Relaxed structures: amorphous Ti0.5Zr0.5O1.45N0.36 on 4H-SiC

The learned potential PET-MAD made the insulator by melting and quenching. DFT then relaxed each cell, the stacks only partly.

A periodic stack with two interfaces, and hydrogen caps where the channel is cut (C120H24N14O59Si120Ti17Zr17), relaxed in r2SCAN:
371
Lattice="9.2284 5.328 0 -9.2284 5.328 0 0 0 42.9979" pbc="T T T"
Si 1.537 2.683 0.017
Si -9.219 5.326 0.01
Si 6.158 5.356 0.021
Si 4.613 2.671 0.057
C -3.072 1.802 0.616
C 0.002 1.779 0.593
C 3.072 1.782 0.633
C -4.618 4.451 0.566
C -1.54 4.46 0.602
C 1.517 4.46 0.612
C 4.617 4.45 0.629
C 7.694 4.451 0.627
C -3.075 7.103 0.591
C -0.008 7.123 0.602
C 3.062 7.106 0.611
C 1.533 9.763 0.636
Si -3.075 1.782 2.505
Si -0.001 1.776 2.505
Si 3.075 1.774 2.521
Si -4.612 4.442 2.489
Si -1.539 4.444 2.499
Si 1.532 4.446 2.505
Si 4.614 4.443 2.517
Si -3.073 7.101 2.503
Si -0.001 7.107 2.502
Si 3.071 7.101 2.506
Si -1.535 9.766 2.512
Si 1.536 9.763 2.52
C -1.538 0.888 3.142
C 1.538 0.888 3.142
C -6.152 3.552 3.142
C -3.076 3.552 3.142
C 0 3.552 3.142
C 3.076 3.552 3.142
C 6.152 3.552 3.142
C -4.614 6.216 3.142
C -1.538 6.216 3.142
C 1.538 6.216 3.142
C 4.614 6.216 3.142
C 0 8.88 3.142
Si -1.538 0.888 5.036
Si 1.538 0.888 5.036
Si -6.152 3.552 5.036
Si -3.076 3.552 5.036
Si 0 3.552 5.036
Si 3.076 3.552 5.036
Si 6.152 3.552 5.036
Si -4.614 6.216 5.036
Si -1.538 6.216 5.036
Si 1.538 6.216 5.036
Si 4.614 6.216 5.036
Si 0 8.88 5.036
C -3.076 1.776 5.666
C 0 1.776 5.666
C 3.076 1.776 5.666
C -7.69 4.44 5.666
C -4.614 4.44 5.666
C -1.538 4.44 5.666
C 1.538 4.44 5.666
C 4.614 4.44 5.666
C 7.69 4.44 5.666
C -3.076 7.104 5.666
C 0 7.104 5.666
C 3.076 7.104 5.666
Si -3.076 1.776 7.554
Si 0 1.776 7.554
Si 3.076 1.776 7.554
Si -7.69 4.44 7.554
Si -4.614 4.44 7.554
Si -1.538 4.44 7.554
Si 1.538 4.44 7.554
Si 4.614 4.44 7.554
Si 7.69 4.44 7.554
Si -3.076 7.104 7.554
Si 0 7.104 7.554
Si 3.076 7.104 7.554
C 0 0 8.178
C -4.614 2.664 8.178
C -1.538 2.664 8.178
C 1.538 2.664 8.178
C 4.614 2.664 8.178
C -6.152 5.328 8.178
C -3.076 5.328 8.178
C 0 5.328 8.178
C 3.076 5.328 8.178
C 6.152 5.328 8.178
C -1.538 7.992 8.178
C 1.538 7.992 8.178
Si 0 0 10.071
Si -4.614 2.664 10.071
Si -1.538 2.664 10.071
Si 1.538 2.664 10.071
Si 4.614 2.664 10.071
Si -6.152 5.328 10.071
Si -3.076 5.328 10.071
Si 0 5.328 10.071
Si 3.076 5.328 10.071
Si 6.152 5.328 10.071
Si -1.538 7.992 10.071
Si 1.538 7.992 10.071
C -3.076 1.776 10.702
C 0 1.776 10.702
C 3.076 1.776 10.702
C -7.69 4.44 10.702
C -4.614 4.44 10.702
C -1.538 4.44 10.702
C 1.538 4.44 10.702
C 4.614 4.44 10.702
C 7.69 4.44 10.702
C -3.076 7.104 10.702
C 0 7.104 10.702
C 3.076 7.104 10.702
H -3.076 1.776 11.772
H 0 1.776 11.772
H 3.076 1.776 11.772
H -7.69 4.44 11.772
H -4.614 4.44 11.772
H -1.538 4.44 11.772
H 1.538 4.44 11.772
H 4.614 4.44 11.772
H 7.69 4.44 11.772
H -3.076 7.104 11.772
H 0 7.104 11.772
H 3.076 7.104 11.772
H -3.076 1.776 15.632
H 0 1.776 15.632
H 3.076 1.776 15.632
H -7.69 4.44 15.632
H -4.614 4.44 15.632
H -1.538 4.44 15.632
H 1.538 4.44 15.632
H 4.614 4.44 15.632
H 7.69 4.44 15.632
H -3.076 7.104 15.632
H 0 7.104 15.632
H 3.076 7.104 15.632
C -3.076 1.776 16.702
C 0 1.776 16.702
C 3.076 1.776 16.702
C -7.69 4.44 16.702
C -4.614 4.44 16.702
C -1.538 4.44 16.702
C 1.538 4.44 16.702
C 4.614 4.44 16.702
C 7.69 4.44 16.702
C -3.076 7.104 16.702
C 0 7.104 16.702
C 3.076 7.104 16.702
Si 0 0 17.333
Si -4.614 2.664 17.333
Si -1.538 2.664 17.333
Si 1.538 2.664 17.333
Si 4.614 2.664 17.333
Si -6.152 5.328 17.333
Si -3.076 5.328 17.333
Si 0 5.328 17.333
Si 3.076 5.328 17.333
Si 6.152 5.328 17.333
Si -1.538 7.992 17.333
Si 1.538 7.992 17.333
C 0 0 19.227
C -4.614 2.664 19.227
C -1.538 2.664 19.227
C 1.538 2.664 19.227
C 4.614 2.664 19.227
C -6.152 5.328 19.227
C -3.076 5.328 19.227
C 0 5.328 19.227
C 3.076 5.328 19.227
C 6.152 5.328 19.227
C -1.538 7.992 19.227
C 1.538 7.992 19.227
Si -3.076 1.776 19.85
Si 0 1.776 19.85
Si 3.076 1.776 19.85
Si -7.69 4.44 19.85
Si -4.614 4.44 19.85
Si -1.538 4.44 19.85
Si 1.538 4.44 19.85
Si 4.614 4.44 19.85
Si 7.69 4.44 19.85
Si -3.076 7.104 19.85
Si 0 7.104 19.85
Si 3.076 7.104 19.85
C -3.076 1.776 21.738
C 0 1.776 21.738
C 3.076 1.776 21.738
C -7.69 4.44 21.738
C -4.614 4.44 21.738
C -1.538 4.44 21.738
C 1.538 4.44 21.738
C 4.614 4.44 21.738
C 7.69 4.44 21.738
C -3.076 7.104 21.738
C 0 7.104 21.738
C 3.076 7.104 21.738
Si -1.538 0.888 22.369
Si 1.538 0.888 22.369
Si -6.152 3.552 22.369
Si -3.076 3.552 22.369
Si 0 3.552 22.369
Si 3.076 3.552 22.369
Si 6.152 3.552 22.369
Si -4.614 6.216 22.369
Si -1.538 6.216 22.369
Si 1.538 6.216 22.369
Si 4.614 6.216 22.369
Si 0 8.88 22.369
C -1.538 0.888 24.262
C 1.538 0.888 24.262
C -6.152 3.552 24.262
C -3.076 3.552 24.262
C 0 3.552 24.262
C 3.076 3.552 24.262
C 6.152 3.552 24.262
C -4.614 6.216 24.262
C -1.538 6.216 24.262
C 1.538 6.216 24.262
C 4.614 6.216 24.262
C 0 8.88 24.262
Si -0.002 1.777 24.9
Si -4.614 4.434 24.905
Si -1.543 4.438 24.894
Si 1.542 4.43 24.898
Si 4.614 4.439 24.906
Si 7.689 4.441 24.896
Si -6.15 7.102 24.89
Si -3.071 7.099 24.909
Si 0 7.103 24.881
Si 3.076 7.1 24.905
Si 6.153 7.102 24.905
Si 1.541 9.762 24.892
C -3.072 1.772 26.797
C -0.004 1.773 26.811
C -4.613 4.417 26.803
C -1.545 4.434 26.797
C 1.538 4.406 26.792
C 4.617 4.429 26.802
C -6.146 7.088 26.76
C -3.053 7.087 26.825
C 0.006 7.089 26.756
C 3.073 7.086 26.808
C 1.546 9.745 26.79
C -1.532 9.767 26.787
Si 1.559 2.626 27.424
Si -1.547 2.675 27.422
Si -6.146 5.316 27.42
Si -3.083 5.299 27.432
Si 0.001 5.314 27.373
Si 3.069 5.299 27.434
Si -4.615 7.97 27.414
Si -1.495 7.992 27.407
Si 1.531 7.965 27.4
Si 4.612 7.967 27.449
Si 0.019 10.64 27.375
Si 6.151 5.324 27.455
O -9.135 5.348 29.045
O 0.031 5.335 29
O 1.63 2.482 29.084
O -1.576 2.713 29.104
O -3.157 5.214 29.102
N -6.154 5.434 29.135
N -4.59 7.906 29.14
O 1.403 7.898 29.061
O 4.626 7.872 29.086
O -1.375 8.119 29.057
N 3.014 5.272 29.173
N 6.171 5.339 29.186
Ti 1.336 5.818 30.194
Ti -4.711 6.19 30.172
Zr -1.472 0.978 30.278
Ti -7.493 6.226 30.257
Zr -3.011 8.783 30.311
Ti 3.092 3.526 30.403
Zr 4.444 6.316 30.444
Ti 0.252 8.645 30.379
Zr -2.775 3.888 30.73
O 1.535 4.331 31.122
O -1.237 9.71 31.202
O -3.021 1.929 31.258
N -6.09 6.963 31.314
O 0.168 1.279 31.396
N 4.522 4.257 31.354
O -4.584 4.464 31.389
N -3.152 7.002 31.423
N 0.158 7.089 31.379
O 1.487 9.712 31.449
O 2.755 6.805 31.493
N -1.553 4.586 32.274
Ti -1.547 6.41 32.376
Zr -5.993 4.486 32.937
Ti 9.156 5.297 32.908
Ti 1.488 6.883 32.977
Zr -4.432 7.774 33.063
O 7.673 6.15 33.473
O 1.918 5.214 33.647
O -0.471 9.013 33.697
O 0.497 2.558 33.751
O -0.178 6.399 33.835
N 5.899 3.912 33.9
O -7.643 5.579 33.903
O -4.976 5.926 33.873
O -2.592 6.753 34.021
O 2.385 8.143 33.957
O -4.478 3.543 34.183
Zr -0.119 4.361 34.165
O 3.145 2.942 34.355
Ti 6.278 5.561 34.537
O 4.352 6.091 34.51
Ti 1.535 1.835 35.017
Ti 3.154 4.717 35.001
Ti -1.673 8.353 34.963
Zr -3.504 5.132 35.159
O -1.674 4.091 35.523
Zr 3.767 7.79 35.647
O 1.291 3.921 35.857
N 7.192 4.678 35.988
O 0.151 1.296 36.243
O 2.56 6.152 36.296
O -3.565 6.863 36.342
O 5.914 7.019 36.322
O -0.522 8.091 36.364
O -6.315 6.601 36.537
O 4.295 4.071 36.578
O 1.954 9.285 36.597
O -4.691 4.198 36.669
Zr -0.167 9.94 37.113
Zr -1.502 2.502 37.202
Ti -4.944 7.593 37.187
Ti -6.212 4.894 37.628
Zr 5.768 5.28 37.587
Zr 1.593 4.877 37.71
O -0.113 3.866 38.337
N 7.656 5.901 38.37
O -2.598 3.336 38.621
O 4.32 6.281 38.571
O 2.79 3.63 38.695
O -7.703 5.649 38.698
O -4.762 6.591 38.767
O 6.085 3.637 38.989
O 1.387 6.395 39.08
O -6.256 3.661 39.166
O -1.511 6.28 39.19
O 0 8.911 39.169
Zr -1.464 4.205 39.934
Zr -3.24 7.108 39.987
Zr 3.305 7.058 40.011
Zr 7.607 4.729 40.119
Ti -0.12 7.169 40.084
Ti -7.569 4.619 40.155
Ti 3.046 3.557 40.501
N 3.097 5.23 41.244
N -1.548 8.03 41.202
O -1.449 2.805 41.344
O -3.005 5.379 41.259
O -0.09 5.49 41.296
O 1.491 8.012 41.294
O 0.056 10.562 41.339
O 4.565 2.659 41.366
O 1.674 2.756 41.369
O -6.379 5.334 41.364
O 6.26 5.377 41.398
O 4.514 7.888 41.356
Si -3.074 5.326 42.935
Si -1.544 8.015 42.942
Si -1.531 2.687 42.971
Si -6.181 5.334 42.992
Si 3.071 5.327 42.976
Si -0.013 5.361 42.955
Si 1.529 7.998 42.989
Si 4.605 7.985 42.97

A periodic stack with two interfaces, and hydrogen caps where the channel is cut (C120H24N14O59Si120Ti17Zr17), relaxed in r2SCAN:
371
Lattice="9.2284 5.328 0 -9.2284 5.328 0 0 0 43.449" pbc="T T T"
Si -1.533 2.639 0.006
Si 3.087 5.298 0.031
Si 6.141 5.314 0.012
Si 1.534 8.013 0
Si -4.604 2.68 0.077
Si 1.523 2.684 0.103
C -3.076 1.778 0.625
C -0.007 1.754 0.633
C 3.07 1.788 0.613
C -1.544 4.438 0.598
C -7.695 4.464 0.564
C -4.635 4.468 0.594
C -3.103 7.113 0.587
C 0 7.127 0.621
C 3.073 7.11 0.626
C -1.535 9.766 0.602
C 4.619 4.439 0.669
C 1.532 4.458 0.666
Si -3.074 1.775 2.521
Si -0.003 1.765 2.516
Si -7.692 4.448 2.486
Si -4.622 4.45 2.502
Si -1.54 4.439 2.5
Si 1.538 4.446 2.532
Si 4.616 4.436 2.528
Si -6.149 7.101 2.507
Si -3.083 7.106 2.494
Si 0 7.108 2.508
Si 3.074 7.102 2.52
Si -1.534 9.765 2.498
C -1.538 0.888 3.142
C 1.538 0.888 3.142
C -6.152 3.552 3.142
C -3.076 3.552 3.142
C 0 3.552 3.142
C 3.076 3.552 3.142
C 6.152 3.552 3.142
C -4.614 6.216 3.142
C -1.538 6.216 3.142
C 1.538 6.216 3.142
C 4.614 6.216 3.142
C 0 8.88 3.142
Si -1.538 0.888 5.036
Si 1.538 0.888 5.036
Si -6.152 3.552 5.036
Si -3.076 3.552 5.036
Si 0 3.552 5.036
Si 3.076 3.552 5.036
Si 6.152 3.552 5.036
Si -4.614 6.216 5.036
Si -1.538 6.216 5.036
Si 1.538 6.216 5.036
Si 4.614 6.216 5.036
Si 0 8.88 5.036
C -3.076 1.776 5.666
C 0 1.776 5.666
C 3.076 1.776 5.666
C -7.69 4.44 5.666
C -4.614 4.44 5.666
C -1.538 4.44 5.666
C 1.538 4.44 5.666
C 4.614 4.44 5.666
C 7.69 4.44 5.666
C -3.076 7.104 5.666
C 0 7.104 5.666
C 3.076 7.104 5.666
Si -3.076 1.776 7.554
Si 0 1.776 7.554
Si 3.076 1.776 7.554
Si -7.69 4.44 7.554
Si -4.614 4.44 7.554
Si -1.538 4.44 7.554
Si 1.538 4.44 7.554
Si 4.614 4.44 7.554
Si 7.69 4.44 7.554
Si -3.076 7.104 7.554
Si 0 7.104 7.554
Si 3.076 7.104 7.554
C 0 0 8.178
C -4.614 2.664 8.178
C -1.538 2.664 8.178
C 1.538 2.664 8.178
C 4.614 2.664 8.178
C -6.152 5.328 8.178
C -3.076 5.328 8.178
C 0 5.328 8.178
C 3.076 5.328 8.178
C 6.152 5.328 8.178
C -1.538 7.992 8.178
C 1.538 7.992 8.178
Si 0 0 10.071
Si -4.614 2.664 10.071
Si -1.538 2.664 10.071
Si 1.538 2.664 10.071
Si 4.614 2.664 10.071
Si -6.152 5.328 10.071
Si -3.076 5.328 10.071
Si 0 5.328 10.071
Si 3.076 5.328 10.071
Si 6.152 5.328 10.071
Si -1.538 7.992 10.071
Si 1.538 7.992 10.071
C -3.076 1.776 10.702
C 0 1.776 10.702
C 3.076 1.776 10.702
C -7.69 4.44 10.702
C -4.614 4.44 10.702
C -1.538 4.44 10.702
C 1.538 4.44 10.702
C 4.614 4.44 10.702
C 7.69 4.44 10.702
C -3.076 7.104 10.702
C 0 7.104 10.702
C 3.076 7.104 10.702
H -3.076 1.776 11.772
H 0 1.776 11.772
H 3.076 1.776 11.772
H -7.69 4.44 11.772
H -4.614 4.44 11.772
H -1.538 4.44 11.772
H 1.538 4.44 11.772
H 4.614 4.44 11.772
H 7.69 4.44 11.772
H -3.076 7.104 11.772
H 0 7.104 11.772
H 3.076 7.104 11.772
H -3.076 1.776 15.632
H 0 1.776 15.632
H 3.076 1.776 15.632
H -7.69 4.44 15.632
H -4.614 4.44 15.632
H -1.538 4.44 15.632
H 1.538 4.44 15.632
H 4.614 4.44 15.632
H 7.69 4.44 15.632
H -3.076 7.104 15.632
H 0 7.104 15.632
H 3.076 7.104 15.632
C -3.076 1.776 16.702
C 0 1.776 16.702
C 3.076 1.776 16.702
C -7.69 4.44 16.702
C -4.614 4.44 16.702
C -1.538 4.44 16.702
C 1.538 4.44 16.702
C 4.614 4.44 16.702
C 7.69 4.44 16.702
C -3.076 7.104 16.702
C 0 7.104 16.702
C 3.076 7.104 16.702
Si 0 0 17.333
Si -4.614 2.664 17.333
Si -1.538 2.664 17.333
Si 1.538 2.664 17.333
Si 4.614 2.664 17.333
Si -6.152 5.328 17.333
Si -3.076 5.328 17.333
Si 0 5.328 17.333
Si 3.076 5.328 17.333
Si 6.152 5.328 17.333
Si -1.538 7.992 17.333
Si 1.538 7.992 17.333
C 0 0 19.227
C -4.614 2.664 19.227
C -1.538 2.664 19.227
C 1.538 2.664 19.227
C 4.614 2.664 19.227
C -6.152 5.328 19.227
C -3.076 5.328 19.227
C 0 5.328 19.227
C 3.076 5.328 19.227
C 6.152 5.328 19.227
C -1.538 7.992 19.227
C 1.538 7.992 19.227
Si -3.076 1.776 19.85
Si 0 1.776 19.85
Si 3.076 1.776 19.85
Si -7.69 4.44 19.85
Si -4.614 4.44 19.85
Si -1.538 4.44 19.85
Si 1.538 4.44 19.85
Si 4.614 4.44 19.85
Si 7.69 4.44 19.85
Si -3.076 7.104 19.85
Si 0 7.104 19.85
Si 3.076 7.104 19.85
C -3.076 1.776 21.738
C 0 1.776 21.738
C 3.076 1.776 21.738
C -7.69 4.44 21.738
C -4.614 4.44 21.738
C -1.538 4.44 21.738
C 1.538 4.44 21.738
C 4.614 4.44 21.738
C 7.69 4.44 21.738
C -3.076 7.104 21.738
C 0 7.104 21.738
C 3.076 7.104 21.738
Si -1.538 0.888 22.369
Si 1.538 0.888 22.369
Si -6.152 3.552 22.369
Si -3.076 3.552 22.369
Si 0 3.552 22.369
Si 3.076 3.552 22.369
Si 6.152 3.552 22.369
Si -4.614 6.216 22.369
Si -1.538 6.216 22.369
Si 1.538 6.216 22.369
Si 4.614 6.216 22.369
Si 0 8.88 22.369
C -1.538 0.888 24.262
C 1.538 0.888 24.262
C -6.152 3.552 24.262
C -3.076 3.552 24.262
C 0 3.552 24.262
C 3.076 3.552 24.262
C 6.152 3.552 24.262
C -4.614 6.216 24.262
C -1.538 6.216 24.262
C 1.538 6.216 24.262
C 4.614 6.216 24.262
C 0 8.88 24.262
Si 0.005 1.77 24.916
Si -7.692 4.441 24.911
Si -4.62 4.444 24.891
Si -1.539 4.437 24.888
Si 1.537 4.439 24.894
Si 4.62 4.439 24.901
Si -6.15 7.099 24.883
Si -3.075 7.096 24.869
Si 0.002 7.098 24.88
Si 3.073 7.105 24.892
Si 6.154 7.099 24.907
Si -1.534 9.765 24.9
C -3.065 7.074 26.741
C 0.019 1.759 26.843
C -4.631 4.441 26.777
C -1.537 4.422 26.775
C 1.542 4.436 26.794
C 4.634 4.428 26.808
C -6.138 7.098 26.756
C 0.006 7.076 26.759
C 3.069 7.101 26.785
C 6.159 7.088 26.807
C -1.529 9.745 26.791
C 1.53 9.763 26.823
Si -1.533 7.951 27.35
Si -1.532 2.653 27.426
Si 1.582 2.666 27.41
Si -3.082 5.297 27.372
Si -0.007 5.306 27.401
Si 3.092 5.325 27.383
Si -4.585 7.961 27.355
Si 1.519 7.978 27.408
Si 4.611 7.986 27.383
Si -6.17 5.343 27.456
Si 6.181 5.311 27.466
Si -0.016 10.628 27.471
O 1.822 2.709 29.047
O -4.668 2.768 29.003
O -3.116 5.272 29.043
O 3.127 5.358 29.015
O -4.493 7.788 29.003
O -1.558 7.785 28.994
O -1.477 2.73 29.055
O -0.069 5.322 29.065
O 6.33 5.269 29.082
O 1.339 7.973 29.052
O -0.082 10.555 29.144
N -6.224 5.468 29.203
Ti 3.125 1.961 30.102
Ti -2.975 7.036 30.21
Ti 0.131 7.022 30.218
Zr -4.749 4.239 30.284
Zr -1.253 4.041 30.508
Zr -7.892 4.742 30.669
Zr 7.51 4.835 30.67
Ti 3.067 5.337 30.793
O -1.523 6.115 31.068
O -2.996 8.613 31.145
O -0.21 8.568 31.052
O -4.361 6.298 31.193
O 1.494 6.306 31.282
O 3.486 3.628 31.377
O -7.071 6.551 31.444
O -6.335 3.691 31.496
N -3.17 3.735 31.581
O 4.092 6.551 31.58
O -0.027 3.272 31.79
O 6.7 6.237 31.853
N -0.02 0.122 32.103
Ti -3.55 2.09 32.594
Zr 0.877 1.88 32.966
Zr 5.052 3.188 32.986
Zr 2.47 7.459 33.023
Zr -3.042 5.066 33.326
O 6.823 3.986 33.55
O 1.764 5.83 33.84
O 1.006 8.496 33.821
O -2.521 3.006 33.935
O -3.833 6.858 33.927
O -1.268 5.545 34.027
O 4.28 7.073 33.996
Zr -0.548 9.724 34.014
O 2.73 1.89 34.092
O -4.706 4.567 34.34
O 4.039 4.177 34.353
O -0.196 0.986 34.52
Ti 0.333 5.413 34.849
N 0.579 3.511 34.899
Ti -5.367 5.992 35.221
Zr -1.318 2.507 35.457
Ti 2.412 3.384 35.457
Zr 4.44 5.772 35.674
O -6.883 5.11 35.858
O 6.515 6.34 35.989
O -0.91 9.333 36.3
O 2.733 4.922 36.359
O 0.211 6.385 36.405
O 2.483 2.118 36.789
N -4.156 6.36 36.785
O 5.482 4.165 36.89
O 4.147 7.357 36.915
N -1.883 3.807 37.007
O -0.282 1.402 37.188
Ti -7.709 5.855 37.262
Zr -0.148 7.887 37.547
Zr 7.21 5.24 37.566
Ti -2.825 5.324 37.787
Ti -3.899 7.924 37.861
O 1.321 9.247 37.903
Ti -0.908 2.883 38.424
N -2.185 7.103 38.421
Zr -4.325 2.5 38.57
N -2.273 1.687 39.068
N -3.967 4.573 39.112
O -7.069 5.841 39.088
O -0.604 10.106 39.225
O 4.083 2.962 39.273
O 6.235 4.532 39.377
N 0.746 2.821 39.473
O -1.218 4.51 39.563
O 4.169 6.174 39.644
O 0.348 7.493 39.557
O 3.217 8.538 39.758
Zr 1.288 9.455 40.021
Zr 2.569 2.067 40.304
Zr -1.183 6.487 40.42
Ti 7.504 5.699 40.476
Ti 4.792 4.494 40.634
Ti -4.666 4.518 40.829
Ti -0.127 3.631 40.939
Ti 3.175 6.967 41.021
N -6.181 5.481 41.555
N 0.019 5.347 41.732
O -0.061 10.588 41.687
O -1.421 2.507 41.798
O -4.649 2.74 41.842
O 4.422 2.851 41.767
O -3.156 5.297 41.761
N 3.225 5.297 41.768
N 6.133 5.255 41.75
O -1.565 7.865 41.801
O 1.675 8.03 41.792
O 1.44 2.771 41.917
Si -6.18 5.378 43.33
Si 4.582 2.702 43.408
Si -3.083 5.338 43.423
Si 9.212 5.318 43.362
Si 0.012 5.354 43.44
Si -1.554 7.987 43.428
